Relaxed structures: P63/mmc Ti2GaC(0001) on F-43m BeS(100)

15 cells of Ti2GaC(0001) on 10 of BeS(100), with [25-70] along [02-1]; the film is strained by +0.4% and −3.4% in the plane and +0.9% along its normal. The learned potential PET-MAD placed the film on the substrate, for up to three pairs of terminations. DFT then relaxed up to 6 Å on each side of the interface, with the rest of the substrate held and the rest of the film rigid, and the same atoms of each slab alone.

The interface (80 Be, 30 C, 30 Ga, 80 S and 60 Ti atoms), relaxed in r2SCAN+rVV10:
280
Lattice="-3.4399 10.3196 0 -10.3196 -3.4399 0 0 0 44.8" pbc="T T F"
Be -6.879 0.002 7.121
Be 0 0.002 7.121
Be -10.319 3.442 7.121
Be -3.439 3.442 7.121
Be -6.879 6.881 7.121
S -6.879 -1.857 7.287
S -10.322 -1.58 7.285
S -10.319 1.583 7.287
S -3.44 1.583 7.287
S -6.882 1.859 7.285
S -6.879 5.022 7.287
S -10.322 5.299 7.285
S -3.443 5.299 7.285
S -3.439 8.462 7.287
S -6.882 8.739 7.285
Be -8.601 -1.721 8.538
Be -8.599 1.717 8.539
Be -5.161 1.719 8.538
Be -1.719 1.717 8.539
Be -12.039 5.157 8.539
Be -8.601 5.159 8.538
Be -5.159 5.157 8.539
Be -1.721 5.159 8.538
Be -8.599 8.596 8.539
Be -5.161 8.598 8.538
S -8.594 -0.001 9.763
S -5.166 -0.002 9.763
S -1.714 -0.001 9.763
S -12.034 3.439 9.763
S -8.605 3.438 9.763
S -5.154 3.439 9.763
S -1.726 3.438 9.763
S -12.045 6.878 9.763
S -8.594 6.879 9.763
S -5.166 6.878 9.763
Be -10.319 0 10.972
Be -6.88 0 10.981
Be -3.439 0 10.972
Be 0 0 10.981
Be -10.32 3.44 10.981
Be -6.879 3.44 10.972
Be -3.44 3.44 10.981
Be -10.319 6.88 10.972
Be -6.88 6.88 10.981
Be -3.439 6.88 10.972
S -10.32 -1.72 12.176
S -6.88 -1.72 12.176
S -10.32 1.72 12.176
S -6.88 1.72 12.176
S -3.44 1.72 12.176
S -10.32 5.16 12.176
S -6.88 5.16 12.176
S -3.44 5.16 12.176
S -6.88 8.6 12.176
S -3.44 8.6 12.176
Be -8.6 -1.72 13.392
Be -5.16 -1.72 13.392
Be -8.6 1.72 13.392
Be -5.16 1.72 13.392
Be -1.72 1.72 13.392
Be -12.04 5.16 13.392
Be -8.6 5.16 13.392
Be -5.16 5.16 13.392
Be -1.72 5.16 13.392
Be -5.16 8.6 13.392
S -8.6 0 14.608
S -5.16 0 14.608
S -1.72 0 14.608
S -12.04 3.44 14.608
S -8.6 3.44 14.608
S -5.16 3.44 14.608
S -1.72 3.44 14.608
S -12.04 6.88 14.608
S -8.6 6.88 14.608
S -5.16 6.88 14.608
Be -10.32 0 15.824
Be -6.88 0 15.824
Be -3.44 0 15.824
Be 0 0 15.824
Be -10.32 3.44 15.824
Be -6.88 3.44 15.824
Be -3.44 3.44 15.824
Be -10.32 6.88 15.824
Be -6.88 6.88 15.824
Be -3.44 6.88 15.824
S -10.32 -1.72 17.041
S -6.88 -1.72 17.041
S -10.32 1.72 17.041
S -6.88 1.72 17.041
S -3.44 1.72 17.041
S -10.32 5.16 17.041
S -6.88 5.16 17.041
S -3.44 5.16 17.041
S -6.88 8.6 17.041
S -3.44 8.6 17.041
Be -8.6 -1.72 18.257
Be -5.16 -1.72 18.257
Be -8.6 1.72 18.257
Be -5.16 1.72 18.257
Be -1.72 1.72 18.257
Be -12.04 5.16 18.257
Be -8.6 5.16 18.257
Be -5.16 5.16 18.257
Be -1.72 5.16 18.257
Be -5.16 8.6 18.257
S -8.6 0 19.473
S -5.16 0 19.473
S -1.72 0 19.473
S -12.04 3.44 19.473
S -8.6 3.44 19.473
S -5.16 3.44 19.473
S -1.72 3.44 19.473
S -12.04 6.88 19.473
S -8.6 6.88 19.473
S -5.16 6.88 19.473
Be -6.874 -0.012 20.648
Be -10.313 -0.033 20.668
Be -3.446 0.043 20.666
Be -10.324 3.39 20.686
Be -6.892 3.512 20.674
Be -3.437 3.482 20.673
Be -10.304 6.809 20.677
Be -6.898 6.903 20.726
Be -3.44 6.889 20.7
Be -3.438 10.296 20.68
S -6.855 -1.791 21.809
S -6.869 1.781 21.768
S -10.305 -1.758 21.861
S -10.312 1.664 21.883
S -3.42 1.787 21.854
S -3.434 8.59 21.946
S -6.892 8.661 21.88
S -10.341 5.067 21.968
S -3.448 5.194 21.954
S -6.954 5.177 22.052
Be -8.546 -1.848 23.01
Be -5.2 -1.525 23.04
Be -8.513 1.557 22.991
Be -5.185 1.904 22.976
Be -12 1.624 23.145
Be -1.696 1.748 23.082
Be -5.192 8.755 23.097
Be -12.053 5.084 23.216
Be -5.164 5.287 23.201
Be -8.795 4.893 23.388
S -8.363 -0.155 24.078
S -5.342 0.245 24.068
S -1.607 0.105 24.335
S -1.804 3.386 24.376
S -5.188 3.518 24.44
S -11.943 6.836 24.425
S -5.374 7.13 24.403
S -8.528 2.991 24.494
S -11.876 3.273 24.466
Be -7.028 4.368 24.631
Be -10.011 6.155 24.704
S -8.63 7.631 24.762
Be -10.129 -0.059 24.879
Be -3.568 0.331 24.851
Be -3.529 6.693 24.861
Ti -8.534 5.257 26.437
Ti -11.533 4.998 26.529
Ti -5.517 5.446 26.506
Ti -9.743 -2.797 26.627
Ti -8.423 -0.117 26.619
Ti -5.253 0.103 26.601
Ti -9.948 2.413 26.555
Ti -6.938 2.717 26.56
Ti -3.885 2.847 26.575
Ti -10.179 7.705 26.634
Ti -7.129 7.975 26.629
Ti -2.543 5.68 26.697
Ti -4.224 8.142 26.688
Ti -11.301 -0.306 26.787
Ti -2.361 0.346 26.773
C -9.987 4.21 27.639
C -6.788 -0.848 27.694
C -8.391 1.678 27.686
C -5.388 1.898 27.669
C -7.007 4.425 27.711
C -4.018 4.632 27.71
C -11.348 1.459 27.821
C -2.437 2.11 27.837
C -11.621 6.717 27.751
C -8.617 6.956 27.754
C -5.623 7.147 27.775
C -2.65 7.418 27.79
C -4.232 9.909 27.812
C -9.771 -1.089 27.874
C -3.805 -0.644 27.863
Ti -6.849 0.923 28.844
Ti -8.464 3.452 28.84
Ti -8.223 -1.854 28.931
Ti -5.264 -1.624 28.93
Ti -11.409 3.227 28.905
Ti -5.469 3.654 28.852
Ti -13.019 5.711 28.928
Ti -10.056 5.94 28.877
Ti -7.08 6.155 28.869
Ti -4.101 6.375 28.936
Ti -9.809 0.706 28.957
Ti -3.907 1.138 28.955
Ti -0.889 1.351 28.99
Ti -2.511 3.889 28.952
Ti -5.7 8.898 28.969
Ga -9.654 -2.857 31.111
Ga -11.26 -0.334 31.111
Ga -8.278 -0.105 31.111
Ga -5.297 0.124 31.111
Ga -2.316 0.354 31.111
Ga -9.884 2.418 31.111
Ga -6.902 2.647 31.111
Ga -3.921 2.876 31.111
Ga -11.489 4.94 31.111
Ga -8.508 5.17 31.111
Ga -5.526 5.399 31.111
Ga -2.545 5.628 31.111
Ga -10.113 7.692 31.111
Ga -7.132 7.921 31.111
Ga -4.151 8.151 31.111
Ti -8.213 -1.858 33.28
Ti -5.232 -1.629 33.28
Ti -9.819 0.664 33.28
Ti -6.837 0.893 33.28
Ti -3.856 1.123 33.28
Ti -0.875 1.352 33.28
Ti -11.424 3.187 33.28
Ti -8.443 3.416 33.28
Ti -5.461 3.645 33.28
Ti -2.48 3.875 33.28
Ti -13.029 5.709 33.28
Ti -10.048 5.939 33.28
Ti -7.067 6.168 33.28
Ti -4.085 6.397 33.28
Ti -5.691 8.92 33.28
C -9.746 -1.091 34.433
C -6.765 -0.862 34.433
C -3.784 -0.633 34.433
C -11.351 1.431 34.433
C -8.37 1.66 34.433
C -5.389 1.89 34.433
C -2.408 2.119 34.433
C -9.975 4.183 34.433
C -6.994 4.413 34.433
C -4.013 4.642 34.433
C -11.581 6.706 34.433
C -8.599 6.935 34.433
C -5.618 7.164 34.433
C -2.637 7.394 34.433
C -4.242 9.916 34.433
Ti -9.677 -2.846 35.598
Ti -11.282 -0.324 35.598
Ti -8.301 -0.094 35.598
Ti -5.319 0.135 35.598
Ti -2.338 0.364 35.598
Ti -9.906 2.428 35.598
Ti -6.925 2.658 35.598
Ti -3.944 2.887 35.598
Ti -11.511 4.951 35.598
Ti -8.53 5.18 35.598
Ti -5.549 5.409 35.598
Ti -2.568 5.639 35.598
Ti -10.135 7.703 35.598
Ti -7.154 7.932 35.598
Ti -4.173 8.161 35.598
Ga -8.233 -1.843 37.746
Ga -5.252 -1.614 37.746
Ga -9.838 0.679 37.746
Ga -6.857 0.909 37.746
Ga -3.876 1.138 37.746
Ga -0.894 1.367 37.746
Ga -11.443 3.202 37.746
Ga -8.462 3.431 37.746
Ga -5.481 3.66 37.746
Ga -2.5 3.89 37.746
Ga -13.049 5.724 37.746
Ga -10.067 5.954 37.746
Ga -7.086 6.183 37.746
Ga -4.105 6.412 37.746
Ga -5.71 8.935 37.746

The strained slab of P63/mmc Ti2GaC(0001) alone (30 C, 30 Ga and 60 Ti atoms), relaxed in r2SCAN+rVV10:
120
Lattice="-3.4399 10.3196 0 -10.3196 -3.4399 0 0 0 25.6" pbc="T T F"
Ti -9.706 -2.839 7.224
Ti -11.311 -0.317 7.224
Ti -8.33 -0.088 7.224
Ti -5.348 0.141 7.224
Ti -2.367 0.372 7.224
Ti -9.935 2.435 7.224
Ti -6.954 2.665 7.224
Ti -3.973 2.894 7.224
Ti -11.54 4.957 7.224
Ti -8.559 5.187 7.224
Ti -5.578 5.416 7.224
Ti -2.596 5.646 7.224
Ti -10.164 7.71 7.224
Ti -7.184 7.939 7.224
Ti -4.202 8.168 7.224
C -9.774 -1.085 8.367
C -6.793 -0.856 8.368
C -3.812 -0.626 8.367
C -11.38 1.438 8.367
C -8.398 1.667 8.367
C -5.417 1.896 8.367
C -2.436 2.125 8.367
C -10.004 4.189 8.368
C -7.022 4.419 8.367
C -4.041 4.648 8.367
C -11.609 6.712 8.367
C -8.628 6.941 8.368
C -5.646 7.171 8.367
C -2.665 7.4 8.367
C -4.27 9.923 8.367
Ti -8.238 -1.853 9.537
Ti -5.257 -1.624 9.537
Ti -9.844 0.67 9.537
Ti -6.862 0.899 9.537
Ti -3.881 1.128 9.537
Ti -0.9 1.358 9.537
Ti -11.449 3.192 9.537
Ti -8.467 3.421 9.537
Ti -5.486 3.651 9.537
Ti -2.505 3.88 9.537
Ti -13.054 5.715 9.537
Ti -10.073 5.944 9.537
Ti -7.091 6.173 9.537
Ti -4.11 6.403 9.537
Ti -5.716 8.925 9.537
Ga -9.668 -2.858 11.73
Ga -11.274 -0.335 11.73
Ga -8.293 -0.106 11.73
Ga -5.311 0.124 11.73
Ga -2.33 0.353 11.73
Ga -9.898 2.417 11.73
Ga -6.917 2.646 11.73
Ga -3.935 2.876 11.73
Ga -11.503 4.939 11.73
Ga -8.522 5.169 11.73
Ga -5.54 5.398 11.73
Ga -2.559 5.628 11.73
Ga -10.127 7.691 11.73
Ga -7.146 7.921 11.73
Ga -4.165 8.15 11.73
Ti -8.227 -1.859 13.9
Ti -5.246 -1.63 13.9
Ti -9.833 0.663 13.9
Ti -6.851 0.893 13.9
Ti -3.87 1.122 13.9
Ti -0.889 1.351 13.9
Ti -11.438 3.186 13.9
Ti -8.457 3.415 13.9
Ti -5.475 3.645 13.9
Ti -2.494 3.874 13.9
Ti -13.043 5.709 13.9
Ti -10.062 5.938 13.9
Ti -7.081 6.167 13.9
Ti -4.099 6.397 13.9
Ti -5.705 8.919 13.9
C -9.76 -1.092 15.053
C -6.779 -0.863 15.053
C -3.798 -0.633 15.053
C -11.365 1.431 15.053
C -8.384 1.66 15.053
C -5.403 1.889 15.053
C -2.422 2.119 15.053
C -9.989 4.183 15.053
C -7.008 4.412 15.053
C -4.027 4.641 15.053
C -11.595 6.705 15.053
C -8.613 6.934 15.053
C -5.632 7.164 15.053
C -2.651 7.393 15.053
C -4.256 9.916 15.053
Ti -9.691 -2.847 16.218
Ti -11.296 -0.324 16.218
Ti -8.315 -0.095 16.218
Ti -5.334 0.134 16.218
Ti -2.352 0.364 16.218
Ti -9.92 2.428 16.218
Ti -6.939 2.657 16.218
Ti -3.958 2.886 16.218
Ti -11.525 4.95 16.218
Ti -8.544 5.179 16.218
Ti -5.563 5.409 16.218
Ti -2.582 5.638 16.218
Ti -10.15 7.702 16.218
Ti -7.168 7.931 16.218
Ti -4.187 8.161 16.218
Ga -8.247 -1.844 18.366
Ga -5.266 -1.615 18.366
Ga -9.852 0.678 18.366
Ga -6.871 0.908 18.366
Ga -3.89 1.137 18.366
Ga -0.908 1.367 18.366
Ga -11.457 3.201 18.366
Ga -8.476 3.43 18.366
Ga -5.495 3.66 18.366
Ga -2.514 3.889 18.366
Ga -13.063 5.724 18.366
Ga -10.081 5.953 18.366
Ga -7.1 6.182 18.366
Ga -4.119 6.412 18.366
Ga -5.724 8.934 18.366

The interface (80 Be, 30 C, 30 Ga, 80 S and 60 Ti atoms), relaxed in r2SCAN+rVV10:
280
Lattice="-3.4399 10.3196 0 -10.3196 -3.4399 0 0 0 46.08" pbc="T T F"
S -6.883 -1.716 6.984
S -10.322 1.724 6.984
S -3.443 1.724 6.984
S -6.883 5.164 6.984
S -3.443 8.604 6.984
Be -8.174 -1.722 8.408
Be -5.594 -1.722 8.409
Be -11.614 1.718 8.408
Be -9.034 1.718 8.409
Be -4.734 1.718 8.408
Be -2.154 1.718 8.409
Be -12.473 5.158 8.409
Be -8.174 5.158 8.408
Be -5.594 5.158 8.409
Be -4.734 8.598 8.408
S -8.6 -0.002 9.501
S -5.164 -0.002 9.502
S -1.72 -0.002 9.501
S -12.04 3.438 9.501
S -8.604 3.438 9.502
S -5.16 3.438 9.501
S -1.725 3.438 9.502
S -12.044 6.878 9.502
S -8.6 6.878 9.501
S -5.164 6.878 9.502
Be -10.322 -3.418 10.728
Be -10.322 -0.024 10.723
Be -6.882 0.022 10.728
Be -3.442 -0.024 10.723
Be -6.882 3.416 10.723
Be -10.322 3.462 10.728
Be -3.442 3.462 10.728
Be -10.322 6.855 10.723
Be -6.882 6.901 10.728
Be -3.442 6.855 10.723
S -10.319 -1.719 11.943
S -6.879 -1.723 11.92
S -10.319 1.717 11.92
S -6.88 1.721 11.943
S -3.44 1.717 11.92
S -10.319 5.161 11.943
S -6.879 5.157 11.92
S -3.44 5.16 11.943
S -6.88 8.6 11.943
S -3.44 8.597 11.92
Be -8.6 -1.72 13.14
Be -5.16 -1.72 13.14
Be -8.6 1.72 13.14
Be -5.16 1.72 13.14
Be -1.72 1.72 13.14
Be -12.04 5.16 13.14
Be -8.6 5.16 13.14
Be -5.16 5.16 13.14
Be -1.72 5.16 13.14
Be -5.16 8.6 13.14
S -8.6 0 14.357
S -5.16 0 14.357
S -1.72 0 14.357
S -12.04 3.44 14.357
S -8.6 3.44 14.357
S -5.16 3.44 14.357
S -1.72 3.44 14.357
S -12.04 6.88 14.357
S -8.6 6.88 14.357
S -5.16 6.88 14.357
Be -10.32 0 15.573
Be -6.88 0 15.573
Be -3.44 0 15.573
Be 0 0 15.573
Be -10.32 3.44 15.573
Be -6.88 3.44 15.573
Be -3.44 3.44 15.573
Be -10.32 6.88 15.573
Be -6.88 6.88 15.573
Be -3.44 6.88 15.573
S -10.32 -1.72 16.789
S -6.88 -1.72 16.789
S -10.32 1.72 16.789
S -6.88 1.72 16.789
S -3.44 1.72 16.789
S -10.32 5.16 16.789
S -6.88 5.16 16.789
S -3.44 5.16 16.789
S -6.88 8.6 16.789
S -3.44 8.6 16.789
Be -8.6 -1.72 18.005
Be -5.16 -1.72 18.005
Be -8.6 1.72 18.005
Be -5.16 1.72 18.005
Be -1.72 1.72 18.005
Be -12.04 5.16 18.005
Be -8.6 5.16 18.005
Be -5.16 5.16 18.005
Be -1.72 5.16 18.005
Be -5.16 8.6 18.005
S -8.6 0 19.221
S -5.16 0 19.221
S -1.72 0 19.221
S -12.04 3.44 19.221
S -8.6 3.44 19.221
S -5.16 3.44 19.221
S -1.72 3.44 19.221
S -12.04 6.88 19.221
S -8.6 6.88 19.221
S -5.16 6.88 19.221
Be -10.32 0 20.437
Be -6.88 0 20.437
Be -3.44 0 20.437
Be 0 0 20.437
Be -10.32 3.44 20.437
Be -6.88 3.44 20.437
Be -3.44 3.44 20.437
Be -10.32 6.88 20.437
Be -6.88 6.88 20.437
Be -3.44 6.88 20.437
S -10.313 -1.746 21.575
S -6.824 -1.739 21.625
S -10.343 1.741 21.64
S -3.48 1.7 21.638
S -6.866 1.752 21.61
S -10.345 5.167 21.69
S -6.887 5.161 21.689
S -3.489 5.17 21.657
S -6.812 8.598 21.673
S -3.429 8.598 21.702
Be -8.592 -1.77 22.733
Be -1.705 1.614 22.742
Be -8.576 1.815 22.776
Be -1.778 5.213 22.832
Be -5.214 1.733 22.888
Be -8.628 5.182 22.898
Be -8.516 8.601 22.855
Be -12.05 5.174 22.965
Be -5.176 5.15 22.951
Be -5.116 8.577 22.978
S -8.497 0.006 23.771
S -1.797 3.348 23.825
S -5.149 0.004 24.063
S -8.649 3.451 24.121
S -8.561 6.917 24.097
S -12.077 6.999 24.146
S -1.649 0.057 24.164
S -12.061 3.421 24.19
S -5.245 3.405 24.203
S -5.116 6.825 24.236
Be -10.297 -0.011 24.604
Be -6.912 -0.3 25.175
Be -3.442 3.061 25.191
Be -3.425 0.242 25.289
Be -10.293 7.204 25.253
Be -10.326 3.436 25.42
Be -6.885 6.8 25.41
Be -7.063 3.397 25.476
Be -10.28 -3.236 25.557
Be -3.392 6.762 25.567
S -9.978 -0.704 26.349
S -7.166 1.395 26.269
S -2.795 4.604 26.327
S -10.296 5.401 26.274
S -7.007 8.719 26.296
Ti -8.142 -0.339 27.935
Ti -10.955 1.02 27.936
Ti -5.389 -1.732 27.983
Ti -5.576 1.271 28.034
Ti -8.384 2.626 27.969
Ti -3.139 2.864 28.046
Ti -11.137 3.981 28.018
Ti -5.88 4.283 27.996
Ti -8.541 5.566 27.966
Ti -11.356 6.933 27.956
Ti -3.569 8.808 28.028
Ti -10.691 -2.035 28.073
Ti -2.883 -0.124 28.076
Ti -3.356 5.898 28.138
Ti -6.083 7.231 28.055
C -8.915 -1.896 29.107
C -6.378 -0.279 29.108
C -9.15 1.085 29.086
C -6.615 2.703 29.132
C -1.362 2.932 29.142
C -9.375 4.078 29.126
C -12.128 5.446 29.132
C -9.599 7.038 29.084
C -1.135 -0.094 29.208
C -3.854 1.32 29.207
C -11.905 2.456 29.177
C -4.111 4.309 29.203
C -6.829 5.675 29.179
C -4.35 7.32 29.236
C -7.094 8.659 29.237
Ti -7.168 -1.826 30.262
Ti -9.905 -0.439 30.279
Ti -4.657 -0.215 30.328
Ti -7.4 1.156 30.28
Ti -2.107 1.399 30.34
Ti -10.133 2.523 30.286
Ti -4.88 2.767 30.329
Ti -7.624 4.131 30.304
Ti -2.335 4.368 30.339
Ti -10.364 5.523 30.288
Ti -13.104 6.894 30.313
Ti -7.874 7.104 30.308
Ti -2.559 7.38 30.346
Ti -5.106 5.748 30.351
Ti -5.338 8.731 30.366
Ga -10.691 -1.998 32.504
Ga -5.417 -1.768 32.504
Ga -8.168 -0.392 32.504
Ga -2.894 -0.163 32.504
Ga -10.92 0.984 32.504
Ga -5.646 1.213 32.504
Ga -8.398 2.589 32.504
Ga -3.123 2.818 32.504
Ga -11.15 3.965 32.504
Ga -5.875 4.194 32.504
Ga -8.627 5.57 32.504
Ga -3.353 5.799 32.504
Ga -11.379 6.946 32.504
Ga -6.104 7.175 32.504
Ga -3.582 8.781 32.504
Ti -7.17 -1.834 34.673
Ti -9.922 -0.458 34.673
Ti -4.647 -0.228 34.673
Ti -7.399 1.148 34.673
Ti -2.125 1.377 34.673
Ti -10.151 2.524 34.673
Ti -4.877 2.753 34.673
Ti -7.628 4.129 34.673
Ti -2.354 4.358 34.673
Ti -10.38 5.505 34.673
Ti -5.106 5.734 34.673
Ti -13.132 6.881 34.673
Ti -7.858 7.11 34.673
Ti -2.583 7.34 34.673
Ti -5.335 8.716 34.673
C -8.925 -1.906 35.827
C -6.403 -0.301 35.827
C -1.128 -0.071 35.827
C -9.155 1.075 35.827
C -3.88 1.305 35.827
C -11.907 2.451 35.827
C -6.632 2.681 35.827
C -1.358 2.91 35.827
C -9.384 4.056 35.827
C -4.109 4.286 35.827
C -12.136 5.432 35.827
C -6.862 5.662 35.827
C -9.613 7.038 35.827
C -4.339 7.267 35.827
C -7.091 8.643 35.827
Ti -10.68 -1.975 36.992
Ti -5.406 -1.746 36.992
Ti -8.158 -0.37 36.992
Ti -2.883 -0.141 36.992
Ti -10.91 1.006 36.992
Ti -5.635 1.235 36.992
Ti -8.387 2.611 36.992
Ti -3.113 2.841 36.992
Ti -11.139 3.987 36.992
Ti -5.865 4.216 36.992
Ti -8.616 5.593 36.992
Ti -3.342 5.822 36.992
Ti -11.368 6.968 36.992
Ti -6.094 7.198 36.992
Ti -3.571 8.803 36.992
Ga -7.155 -1.814 39.14
Ga -9.907 -0.438 39.14
Ga -4.632 -0.209 39.14
Ga -7.384 1.167 39.14
Ga -2.11 1.397 39.14
Ga -10.136 2.543 39.14
Ga -4.862 2.772 39.14
Ga -7.614 4.148 39.14
Ga -2.339 4.378 39.14
Ga -10.366 5.524 39.14
Ga -5.091 5.754 39.14
Ga -13.117 6.9 39.14
Ga -7.843 7.13 39.14
Ga -2.568 7.359 39.14
Ga -5.32 8.735 39.14
